Relaxed surfaces of Pd15Se2 (Cmmm)

Miller indices refer to the conventional cell with roughly a = 68.6 Å, b = 3.9 Å, c = 3.9 Å. A slab's termination, or an adsorbate's site, needn't be the most stable one. Unless it was free, the lattice is the bulk crystal's, which may come from another functional.

A (100) slab (60 Pd and 8 Se atoms, net moment 6 μB), relaxed in r2SCAN with the first 50 atoms held:
68
Lattice="5.5921 0 0 -0.0054 5.5921 0 0 0 48.5101" pbc="T T F"
Pd 1.397 1.398 12.617
Pd 4.193 1.398 12.628
Pd 1.394 4.194 12.628
Pd 4.19 4.194 12.617
Pd 0 0 14.534
Pd 2.796 0 14.523
Pd -0.003 2.796 14.523
Pd 2.793 2.796 14.534
Pd 4.193 1.398 16.429
Pd 1.394 4.194 16.429
Pd 1.397 1.398 16.473
Pd 4.19 4.194 16.473
Pd 0 0 18.445
Pd 2.796 0 18.448
Pd -0.003 2.796 18.448
Pd 2.793 2.796 18.445
Se 1.397 1.398 20.012
Se 4.19 4.194 20.012
Pd 0 0 21.578
Pd 2.796 0 21.578
Pd -0.003 2.796 21.578
Pd 2.793 2.796 21.578
Pd 1.397 1.398 23.568
Pd 4.193 1.398 23.573
Pd 1.394 4.194 23.573
Pd 4.19 4.194 23.568
Pd 0 0 25.565
Pd 2.796 0 25.565
Pd -0.003 2.796 25.565
Pd 2.793 2.796 25.565
Se 1.397 1.398 27.132
Se 4.19 4.194 27.132
Pd 0 0 28.697
Pd 2.796 0 28.697
Pd -0.003 2.796 28.697
Pd 2.793 2.796 28.697
Pd 1.397 1.398 30.691
Pd 4.193 1.398 30.691
Pd 1.394 4.194 30.691
Pd 4.19 4.194 30.691
Pd 0 0 32.685
Pd 2.796 0 32.685
Pd -0.003 2.796 32.685
Pd 2.793 2.796 32.685
Se 1.397 1.398 34.25
Se 4.19 4.194 34.25
Pd 0 0 35.817
Pd 2.796 0 35.817
Pd -0.003 2.796 35.817
Pd 2.793 2.796 35.817
Se 0 0 7.391
Pd 1.422 1.423 8.742
Pd 4.168 1.423 8.741
Pd 1.419 4.169 8.741
Pd 4.165 4.169 8.742
Pd 0 0 10.737
Pd 2.796 0 10.698
Pd -0.003 2.796 10.698
Pd 2.793 2.796 10.668
Pd 4.19 4.194 37.749
Pd 1.397 1.398 37.823
Pd 4.193 1.398 37.831
Pd 1.394 4.194 37.831
Pd 0.023 0.023 39.771
Pd 2.773 0.023 39.771
Pd 0.02 2.773 39.771
Pd 2.77 2.772 39.771
Se 4.19 4.194 41.109

A (001) slab (90 Pd and 12 Se atoms, net moment 7.4 μB), relaxed in r2SCAN with the first 34 atoms held:
102
Lattice="3.9523 0 0 -1.9762 34.2301 0 0 0 24.1704" pbc="T T F"
Pd 0 0 11.096
Pd 1.976 1.994 11.096
Se 0 3.559 11.096
Pd 1.976 5.126 11.096
Pd 0 7.122 11.096
Pd 1.976 9.113 11.096
Se 0 10.679 11.096
Pd 1.976 12.246 11.096
Pd 0 14.217 11.096
Pd 1.976 16.156 11.096
Pd 0 18.074 11.096
Pd 1.976 20.013 11.096
Pd 0 21.984 11.096
Se 1.976 23.551 11.096
Pd 0 25.117 11.096
Pd 1.976 27.108 11.096
Pd 0 29.104 11.096
Se 1.976 30.671 11.096
Pd 0 32.236 11.096
Pd 1.976 0 13.074
Pd 0 1.994 13.074
Pd 0 5.126 13.074
Pd 1.976 7.118 13.074
Pd 0 9.113 13.074
Pd 0 12.243 13.074
Pd 1.976 14.262 13.074
Pd 0 16.168 13.074
Pd 1.976 18.062 13.074
Pd 0 19.968 13.074
Pd 1.976 21.988 13.074
Pd 1.976 25.117 13.074
Pd 0 27.112 13.074
Pd 1.976 29.104 13.074
Pd 1.976 32.236 13.074
Se 0 3.559 7.108
Se 0 10.674 7.093
Se 1.976 23.556 7.093
Se 1.976 30.671 7.108
Pd 1.976 2.027 7.184
Pd 1.976 5.093 7.186
Pd 1.976 9.142 7.181
Pd 1.976 12.21 7.171
Pd 0 14.218 7.237
Pd 1.976 16.161 7.208
Pd 0 18.069 7.208
Pd 1.976 20.012 7.237
Pd 0 22.02 7.171
Pd 0 25.088 7.181
Pd 0 29.138 7.186
Pd 0 32.203 7.184
Pd 0 0 7.261
Pd 0 7.119 7.261
Pd 1.976 27.111 7.261
Pd 1.976 0 9.134
Pd 0 2.02 9.121
Pd 0 5.1 9.122
Pd 1.976 7.121 9.135
Pd 0 9.142 9.118
Pd 0 12.203 9.113
Pd 1.976 14.221 9.132
Pd 0 16.153 9.148
Pd 1.976 18.077 9.148
Pd 0 20.009 9.132
Pd 1.976 22.027 9.113
Pd 1.976 25.088 9.118
Pd 0 27.11 9.135
Pd 1.976 29.13 9.122
Pd 1.976 32.21 9.121
Pd 0 0 14.954
Pd 1.976 2.044 15.034
Pd 1.976 5.083 15.035
Pd 0 7.129 14.951
Pd 1.976 9.182 15.027
Pd 0 14.229 14.997
Pd 1.976 16.16 15.023
Pd 0 18.07 15.023
Pd 1.976 20.001 14.997
Pd 0 25.048 15.027
Pd 1.976 27.102 14.951
Pd 0 29.148 15.035
Pd 0 32.186 15.034
Pd 1.976 12.237 15.064
Pd 0 21.993 15.064
Se 0 3.564 15.234
Se 0 10.709 15.243
Se 1.976 23.521 15.243
Se 1.976 30.666 15.234
Pd 1.976 0 16.898
Pd 1.976 7.134 16.891
Pd 0 27.096 16.891
Pd 0 1.874 16.984
Pd 0 5.258 16.983
Pd 0 9.007 16.979
Pd 0 12.4 17.015
Pd 1.976 14.316 16.962
Pd 0 16.172 16.976
Pd 1.976 18.058 16.976
Pd 0 19.914 16.962
Pd 1.976 21.83 17.015
Pd 1.976 25.223 16.979
Pd 1.976 28.972 16.983
Pd 1.976 32.356 16.984

A (100) slab (60 Pd and 8 Se atoms, net moment 5.8 μB), relaxed in r2SCAN with the first 50 atoms held:
68
Lattice="5.5921 0 0 -0.0054 5.5921 0 0 0 48.5101" pbc="T T F"
Pd 1.397 1.398 12.694
Pd 4.193 1.398 12.694
Pd 1.394 4.194 12.694
Pd 4.19 4.194 12.694
Se 0 0 14.26
Se 2.793 2.796 14.26
Pd 1.397 1.398 15.827
Pd 4.193 1.398 15.823
Pd 1.394 4.194 15.823
Pd 4.19 4.194 15.827
Pd 0 0 17.798
Pd 2.796 0 17.843
Pd -0.003 2.796 17.843
Pd 2.793 2.796 17.798
Pd 1.397 1.398 19.737
Pd 4.193 1.398 19.749
Pd 1.394 4.194 19.749
Pd 4.19 4.194 19.737
Pd 2.796 0 21.643
Pd -0.003 2.796 21.643
Pd 0 0 21.655
Pd 2.793 2.796 21.655
Pd 4.193 1.398 23.549
Pd 1.394 4.194 23.549
Pd 1.397 1.398 23.594
Pd 4.19 4.194 23.594
Pd 0 0 25.565
Pd 2.796 0 25.568
Pd -0.003 2.796 25.568
Pd 2.793 2.796 25.565
Se 1.397 1.398 27.132
Se 4.19 4.194 27.132
Pd 0 0 28.698
Pd 2.796 0 28.698
Pd -0.003 2.796 28.698
Pd 2.793 2.796 28.698
Pd 1.397 1.398 30.689
Pd 4.193 1.398 30.693
Pd 1.394 4.194 30.693
Pd 4.19 4.194 30.689
Pd 0 0 32.685
Pd 2.796 0 32.685
Pd -0.003 2.796 32.685
Pd 2.793 2.796 32.685
Se 1.397 1.398 34.252
Se 4.19 4.194 34.252
Pd 0 0 35.817
Pd 2.796 0 35.817
Pd -0.003 2.796 35.817
Pd 2.793 2.796 35.817
Se 0 0 7.404
Pd 1.421 1.422 8.741
Pd 4.17 1.421 8.741
Pd 1.417 4.171 8.741
Pd 4.166 4.17 8.741
Pd 2.796 0 10.679
Pd -0.003 2.796 10.679
Pd 2.793 2.796 10.691
Pd 0 0 10.765
Pd 1.397 1.398 37.823
Pd 4.193 1.398 37.831
Pd 1.394 4.194 37.831
Pd 4.19 4.194 37.75
Pd 0.024 0.024 39.771
Pd 2.773 0.023 39.771
Pd 0.02 2.773 39.771
Pd 2.77 2.772 39.771
Se 4.19 4.194 41.109

A (110) slab (90 Pd and 12 Se atoms, net moment 7.4 μB), relaxed in r2SCAN with the first 36 atoms held:
102
Lattice="3.9562 0 0 0 34.2871 0 0 0 25.9367" pbc="T T F"
Pd 0 1.649 10.905
Pd 0 4.776 11.086
Pd 1.978 6.765 11.201
Pd 0 8.756 11.316
Pd 0 11.884 11.496
Pd 1.978 13.897 11.612
Pd 0 15.788 11.722
Pd 1.978 17.691 11.831
Pd 0 19.638 11.944
Pd 1.978 21.609 12.058
Se 0 23.17 12.148
Pd 1.978 24.734 12.238
Pd 0 26.721 12.353
Pd 1.978 28.714 12.468
Se 0 30.278 12.558
Pd 1.978 31.841 12.648
Pd 0 33.832 12.763
Pd 1.978 1.535 12.878
Se 0 3.098 12.968
Pd 1.978 4.662 13.059
Pd 0 6.655 13.174
Pd 1.978 8.642 13.288
Se 0 10.206 13.379
Pd 1.978 11.767 13.469
Pd 0 13.738 13.583
Pd 1.978 15.685 13.695
Pd 0 17.588 13.805
Pd 1.978 19.479 13.914
Pd 0 21.492 14.03
Pd 0 24.619 14.211
Pd 1.978 26.611 14.326
Pd 0 28.6 14.441
Pd 0 31.727 14.621
Pd 1.978 33.718 14.736
Pd 0 1.421 14.851
Pd 0 4.548 15.032
Pd 0 5.15 7.273
Pd 1.978 6.985 7.439
Pd 0 8.841 7.435
Pd 0 12.297 7.572
Pd 1.978 14.199 7.737
Pd 0 16.043 7.835
Pd 1.978 17.931 7.944
Pd 0 19.873 8.087
Pd 1.978 21.871 8.141
Se 0 23.408 8.146
Pd 1.978 24.928 8.329
Pd 0 26.937 8.524
Pd 1.978 28.959 8.563
Se 0 30.489 8.571
Pd 1.978 32.012 8.742
Se 0 3.249 8.871
Pd 0 34.017 8.93
Pd 1.978 1.724 8.971
Pd 1.978 4.779 9.135
Se 0 10.49 9.231
Pd 0 6.876 9.364
Pd 1.978 8.955 9.385
Pd 1.978 12 9.504
Pd 0 13.985 9.694
Pd 1.978 15.928 9.784
Pd 0 17.841 9.886
Pd 1.978 19.752 9.983
Pd 0 21.767 10.081
Pd 0 24.816 10.262
Pd 1.978 26.834 10.396
Pd 0 28.847 10.499
Pd 0 31.913 10.673
Pd 1.978 33.919 10.812
Pd 1.978 6.565 15.123
Pd 0 8.573 15.268
Pd 0 11.614 15.446
Pd 1.978 13.627 15.543
Pd 0 15.537 15.641
Pd 1.978 17.45 15.743
Pd 0 19.393 15.834
Pd 1.978 21.378 16.021
Pd 1.978 24.429 16.151
Pd 0 26.489 16.193
Se 0 22.89 16.29
Pd 1.978 28.528 16.399
Pd 1.978 31.553 16.563
Pd 0 33.617 16.58
Se 0 30.029 16.687
Pd 1.978 1.418 16.805
Pd 1.978 4.475 16.966
Pd 0 6.466 17.006
Se 0 2.95 17.061
Pd 1.978 8.464 17.197
Se 0 9.985 17.389
Pd 1.978 11.52 17.391
Pd 0 13.511 17.442
Pd 1.978 15.449 17.583
Pd 0 17.337 17.692
Pd 1.978 19.182 17.788
Pd 0 21.089 17.954
Pd 0 24.501 18.11
Pd 1.978 26.368 18.127
Pd 0 28.233 18.33
Pd 0 31.647 18.51
Pd 1.978 33.51 18.512
Pd 0 1.058 18.669

A (801) slab (90 Pd and 12 Se atoms, net moment 7.5 μB), relaxed in r2SCAN with the first 41 atoms held:
102
Lattice="3.9523 0 0 -1.9762 37.711 0 0 0 26.8711" pbc="T T F"
Pd 1.976 20.416 11.349
Pd 1.976 34.566 11.345
Pd 0 24.706 11.545
Pd 0 10.463 11.591
Pd 1.976 14.913 11.714
Pd 1.976 29.089 11.698
Pd 0 4.98 11.947
Pd 0 18.583 12.196
Pd 0 32.759 12.18
Pd 1.976 22.966 12.349
Pd 1.976 37.208 12.302
Pd 0 13.106 12.549
Pd 0 27.255 12.545
Pd 1.976 3.171 12.784
Se 1.976 31.338 12.837
Pd 0 7.62 12.906
Pd 0 35.4 13.138
Pd 0 21.206 13.163
Pd 1.976 25.526 13.345
Se 0 1.75 13.44
Pd 1.976 11.293 13.387
Pd 0 15.742 13.509
Pd 0 29.915 13.495
Pd 1.976 5.81 13.742
Se 0 9.871 14.044
Pd 1.976 19.417 13.99
Pd 1.976 33.59 13.975
Pd 1.976 0.328 14.098
Pd 0 23.806 14.14
Pd 1.976 13.932 14.346
Pd 1.976 28.126 14.322
Pd 0 4.001 14.579
Se 0 17.994 14.648
Pd 1.976 8.45 14.701
Pd 1.976 22.076 14.94
Pd 1.976 36.226 14.936
Pd 0 26.366 15.136
Pd 0 12.123 15.182
Pd 1.976 16.573 15.305
Pd 1.976 30.749 15.289
Pd 0 6.641 15.538
Pd 1.976 24.731 7.329
Pd 0 23.04 8.04
Pd 1.976 32.866 7.98
Pd 1.976 27.332 8.167
Pd 0 3.265 8.579
Pd 0 31.094 8.702
Pd 1.976 21.345 8.804
Pd 1.976 35.466 8.756
Pd 0 25.635 8.946
Se 1.976 29.614 9.064
Pd 1.976 1.486 9.308
Pd 0 5.878 9.357
Pd 0 19.588 9.638
Pd 0 33.749 9.57
Se 0 0.015 9.697
Pd 1.976 23.889 9.819
Pd 0 28.277 9.886
Pd 0 13.98 10.015
Pd 1.976 9.532 10.063
Pd 1.976 4.149 10.163
Se 0 8.127 10.354
Pd 1.976 17.755 10.451
Pd 1.976 31.873 10.455
Pd 0 36.396 10.492
Pd 0 22.14 10.593
Pd 1.976 12.241 10.762
Pd 1.976 26.476 10.772
Se 0 16.283 10.929
Pd 0 2.286 11.058
Pd 1.976 6.774 11.099
Pd 0 34.435 15.79
Pd 0 1.08 15.897
Pd 0 20.204 15.867
Pd 1.976 24.64 15.9
Pd 0 14.793 16.092
Pd 0 28.918 16.153
Pd 1.976 4.858 16.393
Pd 0 9.207 16.489
Se 1.976 33.072 16.521
Pd 0 22.857 16.668
Pd 0 37.083 16.747
Pd 0 31.662 16.822
Pd 1.976 27.186 16.904
Pd 1.976 12.991 16.972
Pd 0 17.479 17.035
Se 0 3.499 17.117
Pd 1.976 7.5 17.342
Pd 1.976 2.095 17.356
Pd 1.976 35.361 17.485
Pd 1.976 21.08 17.637
Se 0 11.637 17.725
Pd 0 25.457 17.683
Pd 1.976 10.231 17.941
Pd 1.976 15.614 17.914
Pd 0 5.777 18.092
Pd 1.976 23.791 18.428
Se 0 19.752 18.467
Pd 0 13.892 18.695
Pd 1.976 18.267 18.786
Pd 0 22.125 19.246
Pd 0 16.488 19.505

A (710) slab (90 Pd and 12 Se atoms, net moment 7.2 μB), relaxed in r2SCAN with the first 43 atoms held:
102
Lattice="3.9562 0 0 0 36.9196 0 0 0 27.2647" pbc="T T F"
Se 0 22.576 11.463
Pd 1.978 6.968 11.55
Pd 1.978 12.483 11.647
Pd 0 28.465 11.712
Pd 0 33.958 11.8
Pd 0 2.531 11.889
Pd 1.978 18.513 11.953
Se 0 8.42 12.137
Pd 1.978 24.028 12.05
Pd 0 14.239 12.357
Pd 1.978 35.806 12.547
Pd 1.978 4.378 12.635
Pd 1.978 9.87 12.723
Pd 0 20.382 12.708
Pd 0 25.873 12.796
Pd 0 31.369 12.885
Se 0 0.338 13.134
Pd 1.978 16.006 13.071
Pd 0 6.228 13.383
Pd 0 11.701 13.463
Pd 1.978 27.724 13.544
Pd 1.978 33.217 13.632
Pd 1.978 1.791 13.721
Pd 0 17.814 13.802
Pd 0 23.287 13.882
Se 0 29.177 14.131
Pd 1.978 13.509 14.193
Pd 0 35.066 14.379
Pd 0 3.642 14.469
Pd 1.978 19.645 14.542
Pd 0 9.133 14.556
Pd 1.978 25.137 14.63
Pd 1.978 30.628 14.718
Pd 0 15.276 14.908
Se 0 21.095 15.128
Pd 1.978 5.487 15.215
Pd 1.978 11.002 15.312
Pd 0 26.984 15.376
Pd 0 32.477 15.465
Pd 0 1.05 15.553
Pd 1.978 17.032 15.617
Pd 1.978 22.547 15.715
Se 0 6.94 15.801
Pd 0 12.319 7.344
Pd 0 6.672 7.369
Pd 1.978 8.483 8.001
Pd 1.978 14.024 8.083
Se 0 9.985 8.247
Pd 0 4.119 8.294
Pd 0 35.514 8.356
Pd 0 15.71 8.749
Pd 1.978 0.409 9.002
Pd 1.978 5.866 8.998
Pd 1.978 11.354 8.998
Se 0 1.897 9.318
Pd 0 32.94 9.258
Pd 1.978 17.463 9.439
Pd 0 7.779 9.782
Pd 0 13.17 9.879
Pd 1.978 3.267 10.05
Pd 1.978 34.703 9.977
Pd 1.978 29.32 10.147
Pd 0 19.261 10.2
Pd 0 24.829 10.328
Se 0 30.74 10.359
Pd 1.978 14.993 10.575
Pd 0 5.138 10.849
Pd 0 10.567 10.811
Pd 0 36.606 10.783
Pd 1.978 21.123 10.92
Pd 1.978 26.635 10.969
Pd 1.978 32.125 11.039
Pd 0 16.766 11.265
Pd 0 12.749 16
Pd 1.978 34.302 16.237
Pd 1.978 2.877 16.304
Pd 1.978 8.393 16.344
Pd 0 24.361 16.414
Pd 0 18.947 16.454
Pd 0 29.962 16.539
Pd 1.978 14.522 16.689
Pd 0 4.684 16.935
Se 0 35.692 16.898
Pd 1.978 0.19 17.112
Pd 0 10.254 17.065
Pd 1.978 26.2 17.205
Pd 1.978 31.706 17.308
Pd 0 16.343 17.386
Pd 0 21.727 17.487
Pd 1.978 12.052 17.826
Se 0 27.591 17.89
Pd 1.978 29.005 18.032
Pd 0 33.458 17.974
Pd 1.978 18.156 18.268
Pd 1.978 23.631 18.277
Pd 0 13.803 18.515
Se 0 19.525 19.017
Pd 0 25.388 18.97
Pd 1.978 15.487 19.183
Pd 1.978 21.022 19.274
Pd 0 17.191 19.922
Pd 0 22.833 19.906

A (310) slab (90 Pd and 12 Se atoms, net moment 7.1 μB), relaxed in r2SCAN with the first 37 atoms held:
102
Lattice="3.9562 0 0 0 34.7397 0 0 0 25.8203" pbc="T T F"
Pd 0 21.661 10.892
Pd 0 34.065 11.034
Pd 0 11.729 11.177
Pd 1.978 1.29 11.375
Pd 0 24.748 11.426
Pd 1.978 13.716 11.521
Se 0 2.832 11.642
Pd 0 15.582 11.844
Pd 1.978 26.714 11.767
Pd 1.978 4.376 11.909
Pd 0 28.677 12.107
Pd 0 6.343 12.25
Pd 1.978 17.46 12.17
Pd 0 19.382 12.502
Pd 1.978 8.305 12.589
Pd 0 31.764 12.641
Pd 1.978 21.328 12.839
Se 0 9.848 12.857
Pd 1.978 33.728 12.982
Pd 1.978 11.389 13.124
Se 0 22.868 13.106
Pd 0 0.953 13.322
Pd 1.978 24.412 13.374
Pd 0 13.334 13.461
Pd 0 26.373 13.713
Pd 1.978 15.256 13.793
Pd 0 4.039 13.856
Pd 0 17.134 14.119
Pd 1.978 28.34 14.054
Pd 1.978 6.002 14.196
Se 0 29.884 14.321
Pd 1.978 19 14.442
Pd 0 7.968 14.537
Pd 1.978 31.426 14.588
Pd 0 20.987 14.786
Pd 0 33.391 14.929
Pd 0 11.055 15.071
Pd 0 0.133 7.315
Pd 0 12.596 7.385
Pd 1.978 2.04 7.569
Se 0 3.558 7.702
Pd 1.978 14.438 7.724
Pd 0 25.557 7.679
Pd 0 16.248 8.011
Pd 1.978 5.043 8.054
Pd 1.978 27.363 8.052
Pd 1.978 18.114 8.323
Pd 0 29.206 8.255
Pd 0 7.006 8.479
Pd 0 20.018 8.679
Pd 0 32.532 8.719
Pd 1.978 8.988 8.753
Se 0 10.522 8.793
Pd 1.978 21.964 8.962
Se 0 23.487 9.053
Pd 1.978 34.416 9.079
Pd 1.978 12.022 9.209
Pd 0 1.699 9.469
Pd 1.978 24.982 9.49
Pd 0 14.011 9.649
Pd 1.978 15.939 9.942
Pd 0 4.696 9.96
Pd 0 27.033 9.954
Pd 0 17.819 10.249
Pd 1.978 29.097 10.211
Se 0 30.641 10.226
Pd 1.978 6.678 10.33
Pd 1.978 19.687 10.569
Pd 0 8.684 10.652
Pd 1.978 32.116 10.673
Pd 1.978 0.594 15.297
Pd 0 24.021 15.309
Pd 1.978 13.03 15.394
Pd 1.978 26.024 15.628
Se 0 2.068 15.729
Pd 1.978 3.612 15.745
Pd 0 14.897 15.714
Pd 0 5.682 16.007
Pd 1.978 16.777 16.021
Pd 0 27.998 15.985
Pd 0 18.704 16.314
Pd 1.978 7.736 16.474
Pd 0 31.14 16.536
Pd 1.978 20.689 16.756
Se 0 9.231 16.917
Pd 1.978 33.019 16.899
Pd 1.978 10.755 16.999
Pd 0 0.148 17.215
Se 0 22.185 17.175
Pd 1.978 23.715 17.213
Pd 0 12.698 17.284
Pd 0 25.69 17.481
Pd 1.978 14.601 17.641
Pd 0 3.503 17.698
Pd 1.978 5.347 17.905
Pd 1.978 27.637 17.894
Pd 0 16.466 17.953
Pd 1.978 18.273 18.24
Se 0 29.152 18.195
Pd 1.978 30.554 18.246
Pd 0 7.153 18.281
Pd 0 20.113 18.582

A (201) slab (90 Pd and 12 Se atoms, net moment 7.1 μB), relaxed in r2SCAN with the first 37 atoms held:
102
Lattice="3.9523 0 0 -1.9762 34.458 0 0 0 25.8437" pbc="T T F"
Pd 0 5.774 10.814
Pd 0 22.747 10.844
Pd 1.976 20.789 11.07
Pd 0 2.662 11.174
Pd 0 18.863 11.293
Pd 1.976 0.681 11.403
Pd 1.976 16.958 11.513
Pd 1.976 33.159 11.632
Pd 0 15.032 11.735
Pd 1.976 13.074 11.962
Pd 1.976 30.047 11.991
Se 0 11.517 12.142
Pd 0 28.068 12.22
Pd 1.976 9.961 12.321
Pd 1.976 26.087 12.449
Pd 0 7.984 12.55
Pd 1.976 6.001 12.779
Pd 1.976 22.978 12.808
Se 0 4.444 12.959
Pd 0 20.971 13.04
Pd 1.976 2.889 13.139
Pd 1.976 19.079 13.259
Pd 0 0.908 13.368
Pd 0 17.196 13.476
Pd 0 33.386 13.597
Pd 1.976 15.303 13.695
Se 1.976 31.831 13.776
Pd 0 13.297 13.927
Pd 0 30.274 13.956
Pd 1.976 28.291 14.185
Pd 0 10.188 14.286
Pd 0 26.313 14.414
Pd 1.976 8.207 14.515
Se 1.976 24.758 14.594
Pd 0 6.228 14.744
Pd 0 23.201 14.774
Pd 1.976 21.243 15
Pd 1.976 20.206 7.297
Pd 0 2.078 7.379
Pd 0 18.366 7.454
Pd 1.976 0.251 7.641
Pd 1.976 16.509 7.658
Pd 1.976 32.845 7.754
Pd 0 14.587 7.893
Pd 1.976 12.597 8.053
Pd 1.976 29.467 8.123
Se 0 11.065 8.15
Pd 1.976 9.555 8.423
Pd 0 27.61 8.427
Pd 1.976 25.737 8.549
Pd 0 7.575 8.732
Se 0 4.061 8.875
Pd 1.976 5.59 8.886
Pd 1.976 22.469 8.851
Pd 0 20.572 9.094
Pd 1.976 2.543 9.221
Pd 1.976 18.622 9.397
Pd 0 0.473 9.565
Pd 0 16.709 9.595
Se 1.976 31.343 9.673
Pd 0 32.872 9.704
Pd 1.976 14.799 9.784
Pd 0 12.802 9.994
Pd 0 29.857 10.04
Pd 0 9.779 10.346
Pd 1.976 27.837 10.355
Se 1.976 24.257 10.485
Pd 0 25.796 10.514
Pd 1.976 7.783 10.608
Pd 0 3.145 15.099
Pd 0 19.347 15.217
Pd 1.976 1.119 15.306
Pd 1.976 17.443 15.414
Pd 0 15.51 15.602
Pd 1.976 33.58 15.564
Pd 1.976 13.534 15.906
Pd 1.976 30.539 15.913
Pd 0 28.539 16.126
Pd 1.976 10.501 16.201
Pd 0 8.426 16.345
Se 0 12.044 16.277
Pd 1.976 26.539 16.363
Pd 1.976 6.352 16.696
Pd 1.976 23.338 16.744
Pd 1.976 3.312 17.03
Pd 0 21.408 17.002
Se 0 4.84 17.055
Pd 0 1.332 17.178
Pd 1.976 19.543 17.164
Pd 0 17.667 17.356
Pd 1.976 15.827 17.547
Pd 0 33.801 17.487
Se 1.976 32.292 17.75
Pd 0 13.942 17.824
Pd 0 30.767 17.845
Pd 1.976 28.759 17.993
Pd 0 10.502 18.158
Pd 1.976 8.652 18.263
Pd 0 26.786 18.292
Pd 0 6.83 18.538
Pd 0 23.84 18.475
Se 1.976 25.251 18.498

A (510) slab (90 Pd and 12 Se atoms, net moment 7.3 μB), relaxed in r2SCAN with the first 51 atoms held:
102
Lattice="3.9562 0 0 0 35.6277 0 0 0 28.4485" pbc="T T F"
Pd 0 2.459 11.415
Pd 1.978 9.866 11.496
Pd 0 17.833 11.739
Pd 1.978 25.222 11.815
Pd 0 32.611 11.891
Pd 1.978 4.371 11.967
Pd 0 11.686 12.022
Se 0 26.728 12.25
Se 0 5.876 12.401
Pd 1.978 13.518 12.55
Pd 0 20.843 12.608
Pd 1.978 28.232 12.684
Pd 1.978 7.378 12.835
Pd 0 35.62 12.76
Pd 0 15.391 13.091
Pd 1.978 22.76 13.161
Pd 0 30.147 13.237
Pd 1.978 1.907 13.312
Pd 0 9.275 13.383
Pd 1.978 17.289 13.639
Pd 0 24.674 13.714
Pd 1.978 32.063 13.79
Pd 0 3.823 13.866
Pd 1.978 11.149 13.923
Se 0 18.791 14.072
Se 0 33.567 14.224
Pd 0 12.98 14.452
Pd 1.978 20.296 14.507
Pd 0 27.684 14.583
Pd 0 6.833 14.735
Pd 1.978 35.072 14.659
Pd 1.978 14.8 14.977
Pd 0 22.208 15.059
Pd 1.978 29.599 15.136
Pd 0 1.362 15.212
Pd 1.978 8.77 15.294
Pd 0 16.737 15.536
Pd 1.978 24.126 15.613
Pd 0 31.514 15.688
Pd 1.978 3.275 15.764
Pd 0 10.59 15.819
Se 0 25.631 16.047
Se 0 4.78 16.199
Pd 1.978 12.421 16.348
Pd 0 19.747 16.405
Pd 1.978 27.135 16.481
Pd 1.978 6.282 16.632
Pd 0 34.524 16.557
Pd 0 14.295 16.888
Pd 1.978 21.664 16.959
Pd 0 29.051 17.034
Pd 0 9.25 7.237
Pd 0 3.622 7.842
Pd 1.978 11.026 7.797
Pd 1.978 5.494 8.283
Pd 0 12.78 8.293
Se 0 7.019 8.374
Pd 1.978 14.599 8.802
Pd 0 1.16 9.008
Pd 1.978 8.461 8.98
Pd 0 16.462 9.364
Pd 1.978 2.988 9.535
Pd 0 31.248 9.625
Pd 0 10.363 9.668
Pd 1.978 18.4 9.88
Pd 0 4.986 10.124
Pd 1.978 33.156 10.067
Pd 1.978 12.251 10.173
Se 0 19.886 10.249
Se 0 34.681 10.268
Pd 0 14.092 10.683
Pd 1.978 21.34 10.743
Pd 1.978 0.501 10.85
Pd 0 7.87 10.862
Pd 0 28.796 10.851
Pd 1.978 15.922 11.197
Pd 0 23.272 11.348
Pd 1.978 30.651 11.338
Pd 1.978 0.79 17.118
Pd 0 8.208 17.116
Pd 1.978 16.173 17.465
Pd 0 2.654 17.557
Pd 0 23.647 17.567
Pd 1.978 30.948 17.609
Pd 1.978 10.066 17.697
Se 0 17.592 18.023
Se 0 32.398 18.129
Pd 0 11.881 18.228
Pd 1.978 19.119 18.234
Pd 1.978 33.829 18.197
Pd 0 26.663 18.378
Pd 1.978 13.66 18.736
Pd 0 21.135 18.728
Pd 1.978 28.483 18.953
Pd 0 15.507 19.313
Pd 1.978 23.054 19.439
Pd 0 30.29 19.427
Se 0 24.504 19.994
Pd 1.978 25.921 19.999
Pd 0 18.762 20.158
Pd 1.978 20.551 20.598
Pd 0 22.312 21.175
